Relaxed point defects in SbCd2BiO6 (P21)

Each is one defect in a periodic cell, named by the atoms that it adds and removes. Nearby atoms may have rearranged, and its site needn't be the most stable one. Unless it was free, the lattice is the bulk crystal's, which may come from another functional.

Sb in place of one Bi atom (Bi7Cd16O48Sb9, charge +1, atomic moments summing to 0.9 μB), loosely relaxed in r2SCAN:
80
Lattice="-11.115 0 0.0264 -5.5102 5.8528 -8.1793 -5.5102 -5.8528 -8.1793" pbc="T T T"
Cd -12.441 -0.018 -14.224
Cd -17.905 -0.022 -14.136
O -10.551 -1.274 -13.621
O -16.16 -1.37 -13.389
O -14.644 2.311 -12.504
O -9.008 2.397 -12.505
Cd -12.427 -2.74 -12.425
Cd -17.948 -2.673 -12.337
Cd -9.685 0.214 -12.181
Cd -15.16 0.161 -12.135
O -18.614 -0.472 -12.019
O -13.008 -0.541 -12.039
O -11.513 1.66 -10.951
O -17.175 1.78 -10.787
O -17.291 -4.008 -10.637
Cd -15.244 -2.933 -10.367
Cd -9.695 -2.921 -10.387
O -10.664 -0.915 -10.394
O -16.228 -0.848 -10.373
Cd -15.253 2.937 -10.361
Cd -9.665 2.894 -10.404
Sb -12.418 0.033 -10.255
Sb -18.007 0.068 -10.226
O -14.047 1.118 -9.817
O -8.567 1.071 -9.81
O -7.894 -1.539 -9.554
O -13.507 -1.513 -9.532
O -13.472 4.35 -9.537
O -8.038 4.397 -9.462
Sb -9.635 5.533 -8.522
O -11.615 -5.468 -8.403
O -11.803 0.38 -8.358
O -6.284 -5.506 -8.34
Bi -15.142 -0.283 -8.35
Bi -9.598 -0.336 -8.34
O -6.311 0.382 -8.331
Bi -15.131 5.547 -8.318
Bi -6.933 -3.227 -8.111
Bi -12.581 -3.223 -8
O -10.314 -2.584 -8.012
O -15.903 -2.54 -7.993
Bi -12.546 2.62 -7.985
O -15.849 3.307 -7.988
Bi -6.965 2.581 -7.945
O -10.252 3.547 -7.901
O -8.855 -4.698 -6.857
O -14.207 -4.46 -6.808
O -14.144 1.432 -6.811
O -8.691 1.38 -6.794
O -8.042 -2.003 -6.456
O -13.635 -1.831 -6.533
O -13.6 4.052 -6.543
O -7.964 3.88 -6.279
Sb -9.74 -3.002 -6.133
Sb -4.152 -2.911 -6.103
Sb -4.116 2.964 -6.11
O -5.876 -3.889 -5.955
Cd -6.896 -0.076 -6.03
Cd -12.438 -0.012 -5.983
O -5.834 1.946 -5.967
O -11.453 2.009 -5.972
Sb -9.694 2.949 -6.023
O -11.531 -3.85 -5.943
O -10.631 -1.347 -5.421
O -5.044 -1.281 -5.418
Cd -6.953 -2.794 -4.254
O -3.476 2.415 -4.32
Cd -12.456 -2.691 -4.194
O -9.137 2.264 -4.244
Cd -9.641 0.086 -4.06
Cd -4.178 0.243 -4.03
O -7.493 -0.601 -3.877
O -13.101 -0.482 -3.819
O -5.968 1.591 -2.871
O -10.729 -0.832 -2.256
O -5.1 -0.925 -2.161
Sb -6.898 0.02 -2.104
Sb -1.393 0.051 -2.047
O -3.154 1.027 -1.596
O -8.467 1.125 -1.587

Cd in place of one Bi atom (Bi19Cd41O120Sb20, charge -1), relaxed in r2SCAN:
200
Lattice="11.0677 -5.8528 8.166 11.1624 -5.8528 -8.2189 5.5102 11.7057 8.1793" pbc="T T T"
Sb 12.53 -2.906 -6.128
O 10.769 -3.841 -5.969
O 7.608 -3.467 -4.324
O 13.124 -3.432 -4.321
Cd 9.795 -2.673 -4.2
Cd 12.511 -5.609 -3.991
O 14.683 -6.39 -3.917
O 10.663 -4.19 -2.773
O 16.205 -4.201 -2.816
O 11.415 -0.98 -2.454
O 17.059 -6.771 -2.281
Cd 18.052 -8.789 -2.237
Cd 6.943 -2.934 -2.21
O 5.936 -0.921 -2.249
Sb 15.301 -5.828 -2.127
Cd 12.514 -2.866 -2.144
Sb 9.76 0.011 -2.113
Sb 15.291 0.005 -2.093
O 13.645 -4.773 -1.715
O 13.721 1.112 -1.629
O 14.258 -7.395 -1.421
O 14.314 -1.577 -1.394
O 3.131 -1.542 -1.391
O 8.687 -1.544 -1.397
Bi 12.595 -6.161 -0.21
Bi 18.14 -6.168 -0.222
O 15.907 -5.478 -0.23
Bi 1.473 -0.325 -0.176
Bi 7.041 -0.313 -0.192
Bi 18.164 -0.317 -0.218
Cd 12.58 -0.236 -0.19
O 4.788 0.367 -0.193
O 10.37 0.36 -0.216
O 15.962 0.369 -0.202
Bi 20.755 -9.095 0.139
O 17.44 -8.414 0.148
Bi 15.179 -3.197 0.139
Bi 9.64 2.563 0.14
Bi 15.154 2.562 0.109
O 17.426 3.296 0.145
Bi 9.678 -3.2 0.156
O 6.315 -2.561 0.175
O 17.433 -2.549 0.153
O 11.87 -2.391 0.216
O 11.864 3.296 0.157
O 19.091 -4.462 1.336
O 13.499 -4.444 1.323
O 13.478 1.317 1.311
O 19.089 1.389 1.342
O 2.42 1.381 1.397
O 7.972 1.372 1.376
O 19.689 -7.706 1.626
O 8.579 -1.853 1.648
O 19.698 -1.858 1.635
O 14.123 3.959 1.641
O 14.176 -1.877 1.71
O 8.572 3.991 1.65
Sb 12.476 2.909 2.049
Sb 18.027 2.947 2.046
Sb 18.05 -8.764 2.055
Cd 15.283 -5.848 2.142
Sb 6.932 -2.915 2.071
Sb 12.485 -2.872 2.068
Sb 18.042 -2.906 2.054
Cd 9.791 -0.038 2.14
Cd 15.276 -0.003 2.142
Cd 20.857 -0.012 2.139
Sb 6.929 2.943 2.077
Cd 15.292 5.827 2.147
Cd 20.83 -5.851 2.156
O 16.305 -3.862 2.221
O 10.733 -3.835 2.2
O 21.845 -3.843 2.189
Cd 4.183 -0.013 2.186
O 5.168 2.008 2.23
O 10.71 1.999 2.212
O 16.28 2.001 2.216
Cd 9.749 5.825 2.161
O 22.701 -7.096 2.639
O 17.13 -7.133 2.724
O 17.146 -1.264 2.721
O 11.589 4.556 2.746
O 17.145 4.592 2.731
O 6.029 -1.281 2.757
O 6.029 4.582 2.758
O 11.567 -1.301 2.857
O 18.657 -3.456 3.846
O 13.101 2.364 3.842
O 18.65 2.388 3.839
O 7.55 -3.47 3.863
O 13.099 -3.487 3.851
Cd 15.266 -2.713 3.929
Cd 20.824 -2.714 3.93
O 7.537 2.389 3.872
Cd 15.268 3.133 3.941
Cd 20.82 3.136 3.924
Cd 9.722 -2.708 3.958
Cd 4.14 3.138 3.978
Cd 9.707 3.132 3.954
Cd 23.591 -5.663 4.146
Cd 12.472 -5.647 4.183
Cd 18.001 -5.634 4.173
Cd 6.922 0.208 4.193
Cd 12.485 0.208 4.221
Cd 18.025 0.211 4.17
Cd 6.91 6.063 4.213
Cd 12.482 6.058 4.176
O 14.646 -6.389 4.272
O 20.142 -6.362 4.26
O 9.088 -0.525 4.283
O 14.657 -0.533 4.286
O 20.202 -0.534 4.257
O 3.527 5.317 4.317
O 9.09 5.318 4.281
O 14.652 5.311 4.275
O 10.593 -4.197 5.406
O 16.149 -4.192 5.394
O 21.682 -4.167 5.403
O 10.599 1.662 5.412
O 16.151 1.666 5.408
O 21.716 1.655 5.371
O 5.058 7.489 5.416
O 10.607 7.51 5.395
O 17.017 -0.915 5.923
O 22.571 -0.93 5.903
O 11.468 4.936 5.923
O 17.015 4.933 5.916
Cd 23.546 -2.983 5.968
Cd 12.449 -2.936 5.962
Cd 18.003 -2.941 5.964
O 11.452 -0.92 5.953
Sb 20.816 0.016 6.05
Cd 6.88 2.919 5.988
Cd 12.452 2.919 5.971
Cd 18.006 2.919 5.96
O 5.909 4.939 5.953
Cd 6.88 8.762 5.993
Sb 15.251 -5.832 6.069
Sb 9.694 0.021 6.081
Sb 15.258 0.021 6.079
Sb 9.708 5.87 6.072
Sb 15.264 5.881 6.068
O 13.603 -4.783 6.491
O 19.166 -4.783 6.492
O 8.046 1.075 6.503
O 13.605 1.071 6.498
O 19.171 1.074 6.474
O 24.717 1.063 6.453
O 8.065 6.927 6.498
O 13.607 6.921 6.479
O 25.321 -1.551 6.744
O 8.644 -1.542 6.785
O 14.205 -1.539 6.783
O 19.762 -1.54 6.757
O 8.67 4.301 6.772
O 14.215 4.317 6.779
O 26.97 0.367 7.947
Bi 12.535 -0.327 8.001
Bi 18.114 -0.323 7.974
Bi 23.66 -0.331 7.953
O 10.295 0.37 7.987
O 15.866 0.369 7.98
O 21.424 0.371 7.953
Bi 12.557 5.545 7.985
O 10.311 6.224 7.978
O 15.875 6.232 7.971
Bi 15.145 -3.247 8.341
O 11.843 -2.578 8.342
O 17.383 -2.557 8.34
Bi 9.595 2.612 8.348
Bi 15.15 2.608 8.343
Bi 20.711 2.609 8.328
O 17.391 3.294 8.344
Bi 9.586 8.463 8.35
O 11.838 3.297 8.355
O 19.052 1.386 9.536
O 24.605 1.378 9.519
O 13.496 7.241 9.535
O 13.493 1.385 9.552
O 14.09 -1.857 9.838
O 14.091 3.997 9.845
O 19.649 3.998 9.829
O 8.523 9.85 9.849
Sb 17.997 2.945 10.245
Sb 12.44 2.944 10.26
Cd 15.253 5.852 10.344
Cd 15.252 -0.013 10.36
O 16.24 2.007 10.399
O 21.805 1.994 10.38
O 10.682 7.856 10.407
O 11.544 4.585 10.935
O 17.097 4.583 10.919
O 18.612 2.39 12.036
O 13.043 2.375 12.053
Cd 20.784 3.139 12.115
Cd 15.216 3.119 12.153
Cd 12.434 6.054 12.386
O 14.606 5.306 12.465
O 16.967 4.935 14.111
Sb 15.208 5.868 14.26
